Relaxed structures from a DFT study of these cases:
- bis(ethylcyclopentadienyl)ruthenium adsorbed on a full inhibitor layer of 3-hexyne (bound by hexyne → C6H9* + ½ H2; 3.3 per nm²) on bare Mo(110)
- the reaction Ru(EtCp)2 → C14H17Ru* + H* (by C-H scission; Ru(EtCp)2 = bis(ethylcyclopentadienyl)ruthenium) at a full inhibitor layer of 3-hexyne (bound by hexyne → C6H9* + ½ H2; 3.3 per nm²) on bare Mo(110)
- the reaction Ru(EtCp)2 → Ru(EtCp)* + EtCp* (Ru(EtCp)2 = bis(ethylcyclopentadienyl)ruthenium) at a full inhibitor layer of 3-hexyne (bound by hexyne → C6H9* + ½ H2; 3.3 per nm²) on bare Mo(110)
- bis(ethylcyclopentadienyl)ruthenium adsorbed on a full inhibitor layer of 3-hexyne (bound by hexyne → C6H9* + ½ H2; 3.3 per nm²), less one molecule per cell, on bare Mo(110)
- the reaction Ru(EtCp)2 → C14H17Ru* + H* (by C-H scission; Ru(EtCp)2 = bis(ethylcyclopentadienyl)ruthenium) at a full inhibitor layer of 3-hexyne (bound by hexyne → C6H9* + ½ H2; 3.3 per nm²), less one molecule per cell, on bare Mo(110)
- the reaction Ru(EtCp)2 → Ru(EtCp)* + EtCp* (Ru(EtCp)2 = bis(ethylcyclopentadienyl)ruthenium) at a full inhibitor layer of 3-hexyne (bound by hexyne → C6H9* + ½ H2; 3.3 per nm²), less one molecule per cell, on bare Mo(110)

They can include metastable forms and reference structures, such as a clean host or a free molecule. Learned potentials proposed many of the starting structures, and made any amorphous part.

A slab (C24H36Mo88), relaxed in r2SCAN+rVV10 with the first 44 atoms held:
148
Lattice="12.9631 0 0 -6.1003 11.8623 0 0 0 25" pbc="T T F"
Mo 6.482 0 6
Mo 9.15 0.539 6
Mo 11.819 1.078 6
Mo 1.525 1.618 6
Mo 4.194 2.157 6
Mo 6.863 2.696 6
Mo 9.532 3.235 6
Mo -0.762 3.774 6
Mo 1.906 4.314 6
Mo 4.575 4.853 6
Mo 7.244 5.392 6
Mo -3.05 5.931 6
Mo -0.381 6.47 6
Mo 2.288 7.01 6
Mo 4.957 7.549 6
Mo 7.625 8.088 6
Mo -2.669 8.627 6
Mo 0 9.166 6
Mo 2.669 9.706 6
Mo 5.338 10.245 6
Mo -4.957 10.784 6
Mo -2.288 11.323 6
Mo 0 0 8.223
Mo 2.669 0.539 8.223
Mo 5.338 1.078 8.223
Mo 8.007 1.618 8.223
Mo 10.676 2.157 8.223
Mo 0.381 2.696 8.223
Mo 3.05 3.235 8.223
Mo 5.719 3.774 8.223
Mo 8.388 4.314 8.223
Mo -1.906 4.853 8.223
Mo 0.763 5.392 8.223
Mo 3.431 5.931 8.223
Mo 6.1 6.47 8.223
Mo 8.769 7.01 8.223
Mo -1.525 7.549 8.223
Mo 1.144 8.088 8.223
Mo 3.813 8.627 8.223
Mo 6.482 9.166 8.223
Mo -3.813 9.706 8.223
Mo -1.144 10.245 8.223
Mo 1.525 10.784 8.223
Mo 4.194 11.323 8.223
Mo 9.159 0.533 10.435
Mo 11.821 1.068 10.4
Mo 6.869 2.699 10.408
Mo 1.898 4.332 10.421
Mo 7.635 8.059 10.44
Mo -2.693 8.654 10.422
Mo 0.028 9.192 10.433
Mo -2.288 11.344 10.435
Mo 1.516 1.633 10.462
Mo 4.197 2.15 10.46
Mo 9.526 3.228 10.48
Mo -0.762 3.773 10.479
Mo 4.563 4.848 10.475
Mo 7.235 5.401 10.476
Mo 9.909 5.928 10.505
Mo -0.383 6.465 10.462
Mo 2.277 7.007 10.469
Mo 4.951 7.543 10.488
Mo 2.672 9.701 10.477
Mo 5.352 10.244 10.481
Mo -4.951 10.776 10.471
Mo 0.384 11.86 10.452
Mo -1.495 7.729 12.489
Mo -3.787 9.756 12.542
Mo 2.683 0.543 12.639
Mo 5.301 1.067 12.583
Mo 7.959 1.521 12.629
Mo 10.684 2.145 12.615
Mo 0.346 2.741 12.593
Mo 5.715 3.747 12.601
Mo 6.511 9.108 12.617
Mo -1.121 10.264 12.585
Mo 1.505 10.733 12.637
Mo 4.241 11.268 12.632
Mo 0.062 0.041 12.685
Mo 3.017 3.184 12.661
Mo 8.369 4.214 12.664
Mo 0.637 5.507 12.696
Mo 3.468 5.912 12.669
Mo 6.128 6.407 12.665
Mo 8.831 6.975 12.691
Mo 1.241 8.138 12.691
Mo 3.827 8.622 12.688
Mo -2.014 4.796 12.828
C -0.943 6.318 14.036
C 9.018 2.573 14.126
C -2.361 6.57 14.1
C 5.849 10.771 14.132
C 4.063 4.274 14.168
C 5.093 5.248 14.234
C 4.94 9.69 14.226
C 10.002 3.567 14.341
C 0.364 6.688 14.589
H 0.481 7.823 14.608
C 8.239 1.599 14.865
C 3.497 3.15 14.887
H 8.76 7.322 14.947
C 6.823 11.486 14.914
H 1.444 3.717 15.245
H -4.829 9.807 15.248
H 8.818 0.763 15.257
H 4.245 2.453 15.269
C -3.193 6.977 15.294
H 12.569 0.542 15.377
H 6.554 2.856 15.357
H 6.197 6.677 15.395
C 5.736 5.687 15.544
H 3.916 8.266 15.466
H -2.351 8.962 15.503
C 4.534 9.165 15.593
H -0.743 2.556 15.7
C 2.255 3.18 15.742
C 7.125 2.031 15.79
C 10.438 3.762 15.791
H 6.573 5.011 15.754
C -5.132 10.735 15.75
H 1.914 2.159 15.929
H -1.955 4.685 15.9
H 9.543 6.108 15.917
C 0.837 6.192 15.943
H 2.841 10.467 15.908
H -4.228 11.324 15.926
H 6.432 1.206 15.979
H 1.92 6.069 15.969
C -2.576 8.092 16.128
H 5.437 8.844 16.128
H 10.778 1.653 16.183
H 0.384 5.228 16.177
C 11.299 2.607 16.287
H 9.542 3.849 16.419
C 3.768 10.19 16.419
H 3.945 6.38 16.558
H -1.641 7.751 16.576
H 4.363 11.095 16.563
H 2.424 3.665 16.715
C 4.801 5.732 16.747
H 0.558 6.893 16.739
H 7.418 10.46 16.732
H 7.511 2.367 16.764
H -3.25 8.405 16.928
H 4.424 4.735 16.977
H -1.395 2.741 17.338
H 3.509 9.789 17.401
H 5.325 6.112 17.626

A slab (C38H54Mo88Ru), relaxed in r2SCAN+rVV10 with the first 44 atoms held:
181
Lattice="12.9631 0 0 -6.1003 11.8623 0 0 0 30" pbc="T T F"
Mo 6.482 0 6
Mo 9.15 0.539 6
Mo 11.819 1.078 6
Mo 1.525 1.618 6
Mo 4.194 2.157 6
Mo 6.863 2.696 6
Mo 9.532 3.235 6
Mo -0.762 3.774 6
Mo 1.906 4.314 6
Mo 4.575 4.853 6
Mo 7.244 5.392 6
Mo -3.05 5.931 6
Mo -0.381 6.47 6
Mo 2.288 7.01 6
Mo 4.957 7.549 6
Mo 7.625 8.088 6
Mo -2.669 8.627 6
Mo 0 9.166 6
Mo 2.669 9.706 6
Mo 5.338 10.245 6
Mo -4.957 10.784 6
Mo -2.288 11.323 6
Mo 0 0 8.223
Mo 2.669 0.539 8.223
Mo 5.338 1.078 8.223
Mo 8.007 1.618 8.223
Mo 10.676 2.157 8.223
Mo 0.381 2.696 8.223
Mo 3.05 3.235 8.223
Mo 5.719 3.774 8.223
Mo 8.388 4.314 8.223
Mo -1.906 4.853 8.223
Mo 0.763 5.392 8.223
Mo 3.431 5.931 8.223
Mo 6.1 6.47 8.223
Mo 8.769 7.01 8.223
Mo -1.525 7.549 8.223
Mo 1.144 8.088 8.223
Mo 3.813 8.627 8.223
Mo 6.482 9.166 8.223
Mo -3.813 9.706 8.223
Mo -1.144 10.245 8.223
Mo 1.525 10.784 8.223
Mo 4.194 11.323 8.223
Mo 9.143 0.529 10.404
Mo 11.817 1.073 10.425
Mo 6.865 2.699 10.376
Mo 2.302 6.994 10.403
Mo 7.648 8.097 10.411
Mo -2.66 8.645 10.448
Mo -4.961 10.8 10.447
Mo -2.322 11.333 10.441
Mo 1.511 1.652 10.459
Mo 4.2 2.14 10.453
Mo 9.535 3.248 10.486
Mo -0.771 3.786 10.485
Mo 1.915 4.321 10.461
Mo 4.581 4.841 10.46
Mo 7.248 5.4 10.451
Mo -3.041 5.938 10.521
Mo -0.371 6.47 10.512
Mo 4.972 7.544 10.477
Mo -0.005 9.176 10.481
Mo 2.655 9.678 10.481
Mo 5.345 10.25 10.458
Mo 0.35 11.823 10.466
Mo 7.965 1.508 12.519
Mo 5.296 1.072 12.581
Mo 10.697 2.167 12.578
Mo 0.346 2.734 12.613
Mo 5.745 3.756 12.569
Mo 0.754 5.401 12.623
Mo 3.465 5.944 12.627
Mo 6.159 6.454 12.615
Mo 8.812 6.971 12.614
Mo 6.47 9.174 12.612
Mo -3.825 9.714 12.567
Mo 4.171 11.242 12.594
Mo -0.033 0.132 12.653
Mo 2.655 0.57 12.673
Mo 2.967 3.232 12.691
Mo 8.403 4.201 12.676
Mo -1.502 7.675 12.72
Mo 1.301 8.034 12.662
Mo 3.91 8.61 12.667
Mo 1.476 10.787 12.685
Mo -1.194 10.298 12.78
Mo -1.974 4.803 12.977
C 9.054 2.41 14.046
C 4.27 4.24 14.08
C 5.115 5.367 14.156
C 5.601 11.059 14.215
C -2.777 6.615 14.313
C 5.048 9.765 14.298
C 9.88 3.495 14.419
C -1.411 6.394 14.386
Ru 0.363 9.053 14.453
C -3.951 10.963 14.524
H 0.612 5.932 14.568
C 8.395 1.276 14.692
C -2.885 9.962 14.658
C -0.413 5.518 14.826
H -4.964 10.7 14.782
H 11.593 1.183 14.86
C 3.413 3.497 14.93
H -3.102 8.942 14.926
C 12.224 0.298 14.957
C 2.719 0.357 14.992
H 9.096 0.506 15.027
H 3.746 2.488 15.125
H 6.515 2.168 15.207
H 8.418 7.541 15.162
H 2.095 1.188 15.275
C -1.773 10.607 15.321
H 6.352 6.627 15.369
C 5.611 5.83 15.514
C 9.182 6.807 15.463
H 3.936 8.392 15.518
C 3.966 0.073 15.622
C 7.221 1.436 15.607
H 8.629 5.879 15.602
C 4.811 9.046 15.616
H 6.708 0.48 15.687
H 7.01 4.227 15.72
H 5.651 8.358 15.718
H 2.369 5.148 15.799
H 2.604 10.024 15.779
C 9.829 3.711 15.934
H 1.923 7.41 15.854
H -1.074 10.058 15.946
H -0.108 3.801 16.108
C 2.737 4.161 16.085
H 4.779 6.284 16.063
H 8.771 3.784 16.2
H 10.255 4.671 16.185
C -0.29 4.871 16.184
C -0.08 0.316 16.318
C 6.25 4.72 16.327
C 1.364 8.227 16.294
C 1.746 9.609 16.274
H 0.501 1.232 16.449
H 4.88 1.824 16.535
H 1.903 3.573 16.46
H -5.52 11.337 16.526
H 7.501 1.76 16.623
H 11.488 2.478 16.615
H 5.521 3.96 16.611
H 9.929 1.671 16.681
H 0.555 5.307 16.714
H -2.492 8.089 16.684
C 4.493 0.838 16.799
C 10.433 2.628 16.817
H -1.161 5.031 16.807
C -3.178 7.249 16.797
H 4.242 10.826 16.771
H 3.431 4.302 16.926
C 4.731 9.861 16.909
H 12.115 0.328 17.096
H 5.323 0.28 17.227
H 6.718 5.107 17.236
C 0.307 8.104 17.231
H -2.616 6.437 17.261
H 5.727 10.047 17.305
C 0.99 10.263 17.281
H 2.601 1.659 17.516
H -0.225 7.193 17.458
H 8.991 7.543 17.488
H 1.095 11.302 17.559
H 4.162 9.311 17.659
C 3.407 1.015 17.867
H 10.333 2.914 17.868
C 0.101 9.352 17.86
H 2.969 0.055 18.147
H -1.901 9.894 18.355
H 3.835 1.471 18.762
C -0.956 9.668 18.872
H -1.546 7.64 19.378
H -0.682 10.589 19.398
C -1.207 8.549 19.878
H -0.293 8.305 20.423
H -1.973 8.834 20.601

A slab (C38H54Mo88Ru), relaxed in r2SCAN+rVV10 with the first 44 atoms held:
181
Lattice="12.9631 0 0 -6.1003 11.8623 0 0 0 30" pbc="T T F"
Mo 6.482 0 6
Mo 9.15 0.539 6
Mo 11.819 1.078 6
Mo 1.525 1.618 6
Mo 4.194 2.157 6
Mo 6.863 2.696 6
Mo 9.532 3.235 6
Mo -0.762 3.774 6
Mo 1.906 4.314 6
Mo 4.575 4.853 6
Mo 7.244 5.392 6
Mo -3.05 5.931 6
Mo -0.381 6.47 6
Mo 2.288 7.01 6
Mo 4.957 7.549 6
Mo 7.625 8.088 6
Mo -2.669 8.627 6
Mo 0 9.166 6
Mo 2.669 9.706 6
Mo 5.338 10.245 6
Mo -4.957 10.784 6
Mo -2.288 11.323 6
Mo 0 0 8.223
Mo 2.669 0.539 8.223
Mo 5.338 1.078 8.223
Mo 8.007 1.618 8.223
Mo 10.676 2.157 8.223
Mo 0.381 2.696 8.223
Mo 3.05 3.235 8.223
Mo 5.719 3.774 8.223
Mo 8.388 4.314 8.223
Mo -1.906 4.853 8.223
Mo 0.763 5.392 8.223
Mo 3.431 5.931 8.223
Mo 6.1 6.47 8.223
Mo 8.769 7.01 8.223
Mo -1.525 7.549 8.223
Mo 1.144 8.088 8.223
Mo 3.813 8.627 8.223
Mo 6.482 9.166 8.223
Mo -3.813 9.706 8.223
Mo -1.144 10.245 8.223
Mo 1.525 10.784 8.223
Mo 4.194 11.323 8.223
Mo 9.139 0.523 10.402
Mo 11.813 1.073 10.424
Mo 6.858 2.697 10.385
Mo 2.31 7.004 10.396
Mo 7.662 8.09 10.412
Mo -2.32 11.325 10.45
Mo 1.517 1.65 10.458
Mo 4.198 2.138 10.457
Mo 9.522 3.241 10.479
Mo -0.773 3.777 10.464
Mo 1.925 4.321 10.459
Mo 4.584 4.841 10.467
Mo 7.248 5.397 10.455
Mo -3.04 5.932 10.515
Mo -0.373 6.473 10.496
Mo 4.978 7.546 10.479
Mo -2.652 8.643 10.466
Mo -0.006 9.177 10.486
Mo 2.657 9.68 10.476
Mo 5.348 10.248 10.456
Mo -4.963 10.801 10.455
Mo 0.346 11.821 10.475
Mo 7.951 1.509 12.528
Mo -0.038 0.156 12.634
Mo 5.286 1.068 12.594
Mo 10.659 2.153 12.575
Mo 0.329 2.735 12.59
Mo 5.717 3.754 12.59
Mo 0.769 5.42 12.562
Mo 3.463 5.971 12.618
Mo 6.167 6.458 12.617
Mo 8.828 6.968 12.625
Mo 6.474 9.161 12.624
Mo -3.834 9.711 12.579
Mo 4.185 11.235 12.603
Mo 2.631 0.603 12.67
Mo 2.949 3.267 12.701
Mo 8.382 4.202 12.671
Mo 1.292 8.051 12.662
Mo 3.915 8.624 12.667
Mo 1.481 10.782 12.692
Mo -1.475 7.648 12.751
Mo -1.194 10.274 12.829
Mo -1.983 4.77 12.893
C 9.016 2.426 14.07
C 4.247 4.244 14.133
C 5.094 5.375 14.133
C -2.695 6.537 14.287
C 5.211 9.816 14.342
C 5.505 11.207 14.262
C 9.87 3.488 14.426
C -1.353 6.234 14.377
H 0.661 5.774 14.531
Ru 0.431 9.013 14.512
C -4.071 11.022 14.506
C -0.357 5.268 14.635
C 8.308 1.32 14.711
C -2.966 10.054 14.671
H -5.08 10.728 14.759
H 11.653 1.354 14.852
C 2.534 0.449 14.974
C 3.308 3.72 15.04
H -3.156 9.048 15.012
C 12.106 0.385 15.053
H 8.974 0.528 15.059
H 8.528 7.509 15.102
H 6.457 2.296 15.188
H 3.346 2.653 15.202
H 6.41 6.696 15.168
H 1.854 1.226 15.286
C -1.887 10.779 15.309
C 5.666 5.926 15.418
C 9.272 6.764 15.419
H -0.972 3.415 15.549
H 0.742 3.683 15.466
C 3.803 0.227 15.589
H 6.557 0.599 15.645
C 7.119 1.529 15.596
H 8.697 5.859 15.597
C -0.212 4.171 15.66
H 7.039 4.311 15.695
H 2.434 7.535 15.689
H 4.401 8.318 15.662
H 7.075 8.501 15.72
C 5.021 9.213 15.728
H 2.745 10.23 15.736
C 9.839 3.756 15.948
H 2.267 5.441 15.875
H -1.108 10.296 15.874
H 4.884 6.455 15.97
C 1.76 8.254 16.129
H 8.806 4.036 16.16
C 2.811 4.549 16.196
H 10.44 4.625 16.2
C 1.928 9.673 16.158
C 6.321 4.874 16.293
C 12.704 0.332 16.437
H 4.698 2.016 16.447
C 6.337 8.865 16.434
H 4.479 9.911 16.37
H -2.313 8.028 16.52
H -5.52 11.511 16.545
H 7.384 1.827 16.624
C 4.338 1.029 16.739
H 0.1 1.322 16.725
H 9.694 1.688 16.653
H 5.593 4.157 16.674
H -0.214 4.532 16.696
C -3.032 7.234 16.711
H 3.65 4.9 16.807
C 10.17 2.627 16.927
H 2.163 3.982 16.86
C 0.589 7.96 16.876
H 6.764 9.732 16.93
H 11.238 2.442 17.014
H 0.178 6.973 17.039
C 0.953 10.197 17.047
H 6.84 5.326 17.143
H 11.943 0.043 17.171
H 5.19 0.497 17.161
H -2.483 6.415 17.182
H 6.18 8.094 17.193
H 0.874 11.237 17.324
H -3.78 7.601 17.419
H 2.414 1.759 17.472
C 0.131 9.159 17.497
C 3.273 1.19 17.83
H 9.809 2.907 17.92
H -1.89 9.717 17.938
H 2.909 0.216 18.165
C -1.012 9.3 18.453
H 3.692 1.715 18.691
H -1.315 8.308 18.801
H -0.436 11.205 19.332
C -0.686 10.191 19.65
H 0.169 9.801 20.206
H -1.538 10.258 20.329

A slab (C24H36Mo88), relaxed in r2SCAN+rVV10 with the first 44 atoms held:
148
Lattice="12.9631 0 0 -6.1003 11.8623 0 0 0 25" pbc="T T F"
Mo 6.482 0 6
Mo 9.15 0.539 6
Mo 11.819 1.078 6
Mo 1.525 1.618 6
Mo 4.194 2.157 6
Mo 6.863 2.696 6
Mo 9.532 3.235 6
Mo -0.762 3.774 6
Mo 1.906 4.314 6
Mo 4.575 4.853 6
Mo 7.244 5.392 6
Mo -3.05 5.931 6
Mo -0.381 6.47 6
Mo 2.288 7.01 6
Mo 4.957 7.549 6
Mo 7.625 8.088 6
Mo -2.669 8.627 6
Mo 0 9.166 6
Mo 2.669 9.706 6
Mo 5.338 10.245 6
Mo -4.957 10.784 6
Mo -2.288 11.323 6
Mo 0 0 8.223
Mo 2.669 0.539 8.223
Mo 5.338 1.078 8.223
Mo 8.007 1.618 8.223
Mo 10.676 2.157 8.223
Mo 0.381 2.696 8.223
Mo 3.05 3.235 8.223
Mo 5.719 3.774 8.223
Mo 8.388 4.314 8.223
Mo -1.906 4.853 8.223
Mo 0.763 5.392 8.223
Mo 3.431 5.931 8.223
Mo 6.1 6.47 8.223
Mo 8.769 7.01 8.223
Mo -1.525 7.549 8.223
Mo 1.144 8.088 8.223
Mo 3.813 8.627 8.223
Mo 6.482 9.166 8.223
Mo -3.813 9.706 8.223
Mo -1.144 10.245 8.223
Mo 1.525 10.784 8.223
Mo 4.194 11.323 8.223
Mo 9.158 0.535 10.432
Mo 11.824 1.07 10.4
Mo 6.873 2.707 10.392
Mo 1.899 4.323 10.437
Mo 7.633 8.062 10.441
Mo -2.693 8.656 10.422
Mo 0.027 9.192 10.437
Mo -2.29 11.344 10.432
Mo 1.516 1.635 10.465
Mo 4.202 2.153 10.458
Mo 9.525 3.233 10.478
Mo -0.761 3.777 10.479
Mo 4.556 4.847 10.473
Mo 7.237 5.403 10.478
Mo 9.905 5.929 10.509
Mo -0.384 6.465 10.465
Mo 2.269 7.001 10.477
Mo 4.948 7.54 10.492
Mo 2.67 9.699 10.477
Mo 5.348 10.242 10.48
Mo -4.953 10.772 10.463
Mo 0.383 11.859 10.45
Mo -1.507 7.736 12.492
Mo -3.793 9.77 12.541
Mo 2.673 0.554 12.632
Mo 5.304 1.057 12.567
Mo 7.982 1.507 12.608
Mo 10.698 2.151 12.601
Mo 0.342 2.755 12.611
Mo 5.723 3.742 12.586
Mo 6.504 9.115 12.624
Mo -1.124 10.267 12.583
Mo 1.507 10.738 12.64
Mo 4.241 11.266 12.622
Mo 0.044 0.053 12.667
Mo 2.971 3.203 12.683
Mo 8.371 4.192 12.682
Mo 0.636 5.505 12.715
Mo 3.46 5.906 12.672
Mo 6.122 6.417 12.662
Mo 8.819 6.972 12.685
Mo 1.239 8.138 12.69
Mo 3.829 8.62 12.69
Mo -2.026 4.798 12.835
C -0.963 6.324 14.032
C 9.03 2.53 14.13
C -2.383 6.571 14.097
C 5.913 10.729 14.139
C 4.233 4.125 14.156
C 5.049 5.281 14.208
C 4.906 9.741 14.236
C 10.003 3.536 14.347
C 0.335 6.719 14.591
H 0.431 7.854 14.615
C 8.366 1.437 14.827
C 3.557 3.115 14.923
H 8.726 7.295 14.946
C 6.837 11.555 14.885
H 4.142 2.201 15.045
H -4.599 10.048 15.139
H 9.054 0.663 15.178
H 6.175 6.779 15.243
C -3.219 6.972 15.291
H 12.49 0.539 15.399
H 6.476 2.344 15.354
H 3.845 8.314 15.438
C 5.569 5.891 15.495
H -2.404 8.971 15.483
C 4.344 9.284 15.576
C -4.939 10.975 15.621
H -4.093 11.672 15.633
H -0.71 2.573 15.683
C 7.204 1.646 15.771
C 10.452 3.746 15.793
H 7.25 4.573 15.792
H -1.962 4.683 15.887
H 9.535 6.103 15.92
C 0.784 6.227 15.948
H 3.541 9.979 15.852
H 6.694 0.697 15.956
H 1.736 2.876 16.091
C 2.695 3.4 16.125
H 0.583 5.161 16.052
H 4.715 6.282 16.063
H 1.854 6.399 16.087
C -2.623 8.105 16.117
H 10.843 1.655 16.233
H 2.493 4.462 16.215
C 11.346 2.623 16.295
H 9.561 3.82 16.43
C 6.396 4.954 16.36
H 6.251 8.647 16.403
H -1.688 7.784 16.577
H 7.532 2.048 16.74
H 5.803 4.099 16.687
C 5.359 9.196 16.711
H -5.172 10.728 16.666
H 0.257 6.749 16.757
H -3.308 8.419 16.907
H 3.207 3.077 17.039
H 5.674 10.192 17.02
H 6.77 5.474 17.246
H -1.322 2.792 17.333
H 4.926 8.69 17.577
